Relaxed surfaces of V2O5 (I4/m)

Miller indices refer to the conventional cell with roughly a = 23.0 Å, c = 3.6 Å. A slab's termination, or an adsorbate's site, needn't be the most stable one. Unless it was free, the lattice is the bulk crystal's, which may come from another functional.

A (110) slab (80 O and 32 V atoms), relaxed in r2SCAN+D4:
112
Lattice="3.5577 0 0 1.7789 16.2073 0 0 0 48.3252" pbc="T T F"
O 1.779 13.432 7.208
V 1.779 13.164 8.746
O 1.779 11.409 9.02
O 3.558 13.387 9.286
O 1.779 8.866 9.796
O 1.779 14.819 9.863
O 3.558 5.031 10.39
V 1.779 10.297 10.406
V 3.558 14.953 10.491
O 1.779 0.515 10.606
O 3.558 10.697 10.929
O 3.558 2.328 11.503
V 1.779 1.806 11.833
V 3.558 4.301 11.768
O 3.558 14.395 11.948
O 3.558 7.997 12.032
O 1.779 3.775 12.068
O 1.779 10.156 12.406
V 3.558 10.44 12.905
O 3.558 5.546 13.03
O 1.779 1.124 13.234
V 3.558 7.265 13.431
O 3.558 11.839 13.582
O 1.779 7.234 13.997
O 3.558 9.254 14.31
O 1.779 4.89 15.528
O 3.558 6.931 15.671
V 1.779 6.413 15.854
V 3.558 9.33 16.166
O 1.779 8.816 16.367
O 3.558 10.858 16.465
O 1.779 6.467 17.703
O 3.558 8.512 18.044
O 1.779 3.835 18.222
V 1.779 8.458 18.625
V 1.779 5.178 19.007
O 1.779 10.171 19.09
O 3.558 5.438 19.541
O 3.558 14.685 19.772
O 1.779 7.681 19.998
O 3.558 11.856 20.268
V 1.779 11.257 20.497
O 1.779 4.689 20.915
V 3.558 13.712 20.986
O 1.779 13.163 21.151
O 1.779 1.044 21.326
V 3.558 4.896 21.482
O 1.779 10.319 21.737
O 3.558 6.129 22.43
O 3.558 3.443 22.5
O 3.558 14.816 22.458
V 1.779 0.436 22.76
O 3.558 12.335 23.215
O 3.558 0.529 23.307
O 1.779 2.112 23.932
V 3.558 2.668 24.09
V 3.558 13.539 24.236
O 1.779 14.096 24.393
O 3.558 15.678 25.018
O 3.558 3.872 25.11
V 1.779 15.772 25.565
O 3.558 12.764 25.825
O 3.558 1.391 25.867
O 3.558 10.078 25.895
O 1.779 5.888 26.588
V 3.558 11.312 26.843
O 1.779 15.163 26.999
O 1.779 3.044 27.174
V 3.558 2.495 27.34
O 1.779 11.518 27.411
V 1.779 4.95 27.828
O 3.558 4.352 28.057
O 1.779 8.526 28.327
O 3.558 1.522 28.554
O 3.558 10.769 28.784
O 1.779 6.036 29.235
V 1.779 11.03 29.318
V 1.779 7.75 29.701
O 1.779 12.372 30.103
O 3.558 7.695 30.281
O 1.779 9.74 30.622
O 3.558 5.349 31.86
O 1.779 7.391 31.958
V 3.558 6.877 32.16
V 1.779 9.794 32.471
O 3.558 9.276 32.655
O 1.779 11.317 32.798
O 3.558 6.953 34.015
O 1.779 8.973 34.328
O 3.558 4.368 34.743
V 3.558 8.942 34.894
O 1.779 15.083 35.091
O 3.558 10.662 35.295
V 3.558 5.767 35.42
O 1.779 6.051 35.92
O 3.558 8.21 36.293
O 1.779 12.432 36.257
O 3.558 1.812 36.377
V 1.779 14.401 36.493
V 3.558 11.907 36.558
O 3.558 13.88 36.823
O 3.558 5.51 37.396
O 1.779 15.692 37.719
V 3.558 1.254 37.834
V 1.779 5.91 37.919
O 3.558 11.176 37.935
O 1.779 1.388 38.462
O 1.779 7.341 38.53
O 3.558 2.82 39.039
O 1.779 4.798 39.305
V 1.779 3.043 39.579
O 1.779 2.775 41.117

A (301) slab (160 O and 64 V atoms), relaxed in r2SCAN+D4:
224
Lattice="17.0633 0 0 1.669 16.9815 0 0 0 27.5075" pbc="T T F"
O 8.802 2.637 6.309
O 13.006 5.008 7.409
O 15.553 8.719 7.5
O 17.972 10.112 7.547
V 9.446 2.317 7.704
O 15.427 3.807 7.707
O 13.188 12.236 7.718
O 11.516 14.886 7.732
O 9.128 16.585 7.73
O 9.98 0.577 7.751
O 10.836 3.351 7.999
O 1.007 7.302 7.993
O 3.968 6.029 8.075
V 17.205 8.86 8.114
O 5.308 3.186 8.152
V 14.557 5.002 8.229
O 4.927 11.222 8.337
V 12.894 13.859 8.289
O 13.253 7.611 8.41
O 14.213 14.706 8.428
V 10.669 16.28 8.355
O 6.609 15.727 8.559
O 3.341 8.975 8.737
O 7.519 10.278 8.653
O 11.431 10.442 8.661
V 11.866 4.553 8.791
V 5.149 4.829 8.759
O 15.666 6.365 8.752
O 8.233 2.379 8.94
O 6.583 5.442 8.915
V 14.524 8.359 8.944
O 0.814 4.784 9.017
O 10.995 5.82 9.019
O 9.099 14.52 9.042
O 3.552 1.419 9.06
V 3.529 7.295 9.235
V 12.681 11.208 9.183
V 6.45 11.281 9.218
V 7.977 16.094 9.198
O 13.991 10.031 9.273
V 17.43 6.239 9.351
V 4.803 2.172 9.594
V 3.82 10.479 9.585
O 2.637 11.498 9.638
O 7.152 12.835 9.638
O 6.166 0.938 9.716
O 13.684 4.579 9.701
O 16.773 8.807 9.833
O 12.345 13.2 9.82
O 10.46 16.609 10.052
O 4.426 4.089 10.225
O 9.683 12.162 10.228
O 2.087 6.91 10.251
O 4.714 7.23 10.272
V 8.701 13.404 10.345
O 11.719 3.674 10.559
O 5.533 10.636 10.618
V 7.818 1.964 10.671
O 14.631 7.87 10.781
O 7.94 15.463 10.938
O 6.957 3.201 11.103
O 12.383 11.233 11.098
O 16.973 6.273 11.181
O 9.465 2.313 11.271
O 3.504 9.753 11.428
O 10.406 14.295 11.432
O 4.455 2.099 11.497
V 13.403 3.978 11.498
O 12.31 6.545 11.486
O 14.22 2.655 11.571
O 10.401 9.382 11.615
V 11.744 13.039 11.609
V 16.28 8.619 11.652
O 5.489 14.625 11.764
O 9.673 4.889 11.941
O 2.52 4.953 11.86
V 10.205 16.045 11.931
O 7.491 0.716 12.041
V 10.499 3.571 11.959
O 15.862 10.066 12.043
V 3.939 3.926 12.064
O 14.527 5.325 12.065
V 1.948 6.603 12.135
O 2.529 0.304 12.159
V 13.511 7.309 12.161
O 1.004 8.508 12.172
O 7.925 13.288 12.165
V 11.565 10.117 12.339
O 16.732 3.856 12.389
V 5.19 10.165 12.434
O 12.859 13.757 12.423
V 6.877 14.975 12.375
O 12.888 8.927 12.481
O 11.579 16.436 12.549
V 16.265 5.323 12.629
O 6.147 8.967 12.699
V 3.733 1.034 12.822
O 5.009 4.738 12.85
O 3.185 7.327 12.804
V 2.274 9.699 12.798
O 1.524 11.06 12.751
O 10.913 11.976 12.824
O 12.267 3.906 12.901
O 6.715 16.74 12.921
O 15.574 7.609 13.038
O 5.984 11.646 13.017
O 3.103 2.841 13.32
O 9.142 15.634 13.384
O 0.834 6.113 13.509
O 8.456 10.98 13.565
V 7.52 12.253 13.647
O 10.345 2.865 13.731
O 3.936 10.081 13.777
V 6.762 0.694 13.861
O 5.826 1.967 13.942
O 13.447 6.834 13.998
O 6.809 14.294 14.124
O 11.178 10.106 14.187
O 8.297 1.3 14.49
O 15.771 5.338 14.469
O 2.015 9.041 14.607
O 9.236 13.188 14.587
O 3.369 0.97 14.683
V 12.007 3.248 14.71
O 11.097 5.62 14.703
O 9.273 8.209 14.658
V 10.548 11.913 14.686
O 12.757 1.886 14.757
O 8.134 3.979 14.809
V 15.08 7.624 14.878
O 1.394 4.02 15.026
O 4.372 13.492 14.959
V 9.092 2.782 15.073
O 14.613 9.091 15.119
V 9.073 14.953 15.133
O 3.091 16.171 15.084
V 2.717 2.83 15.168
O 13.277 4.439 15.336
V 0.771 5.638 15.346
O 11.752 12.643 15.349
O 8.025 16.641 15.342
V 12.333 6.344 15.372
O 16.818 7.621 15.443
V 10.343 9.021 15.443
O 15.483 2.881 15.464
V 3.782 9.376 15.549
O 6.79 12.231 15.466
O 11.762 7.994 15.648
O 4.608 8.058 15.567
V 5.746 13.883 15.576
O 10.461 15.303 15.744
O 3.88 3.564 15.893
V 15.065 4.327 15.855
O 17.125 10.292 15.936
V 4.207 16.89 15.898
O 1.971 6.401 16.022
V 17.942 8.968 16.009
O 9.827 10.848 16.011
O 10.778 3.194 16.079
O 5.544 15.633 16.076
O 4.817 10.634 16.236
O 14.372 6.674 16.326
O 1.899 1.714 16.409
O 7.324 9.746 16.405
O 8.011 14.466 16.569
O 16.714 5.077 16.726
V 6.464 10.982 16.837
O 8.748 2.311 16.889
O 2.563 9.273 16.949
O 9.568 5.716 17.236
V 7.25 16.525 17.163
O 4.599 0.784 17.279
O 12.194 6.037 17.257
O 9.856 8.858 17.282
O 5.49 13.319 17.455
O 14.572 4.139 17.674
O 3.606 16.728 17.688
O 17.661 8.368 17.806
O 8.116 12.008 17.791
O 7.129 0.111 17.87
O 11.644 1.449 17.87
V 10.462 2.467 17.923
V 9.478 10.775 17.914
O 0.291 2.916 18.235
V 13.915 6.708 18.157
V 1.6 1.739 18.325
V 7.832 1.666 18.289
V 10.753 5.651 18.273
V 7.974 13.835 18.31
O 10.73 11.528 18.447
O 3.287 7.127 18.488
O 13.467 8.163 18.49
O 6.851 15.408 18.465
V 16.821 4.588 18.563
O 7.699 7.504 18.592
O 6.049 10.568 18.567
V 9.133 8.118 18.748
V 2.416 8.394 18.716
O 2.85 2.504 18.847
O 10.941 3.972 18.771
O 15.679 6.581 18.755
O 6.763 2.669 18.855
O 9.342 14.202 18.949
O 1.028 5.336 19.097
O 1.738 15.222 19.079
O 9.355 1.724 19.17
V 5.282 13.648 19.153
V 3.056 16.069 19.219
V 16.787 7.945 19.278
V 14.14 4.087 19.394
O 10.313 6.918 19.432
O 8.973 9.761 19.356
O 13.275 5.644 19.515
O 3.445 9.596 19.509
O 1.094 0.711 19.79
O 15.917 9.14 19.8
V 4.836 10.63 19.803
O 4.302 12.37 19.756
O 6.822 13.343 19.777
O 4.434 15.043 19.776
O 13.373 2.835 19.961
O 15.792 4.228 20.008
O 1.275 7.939 20.098
O 5.48 10.309 21.198
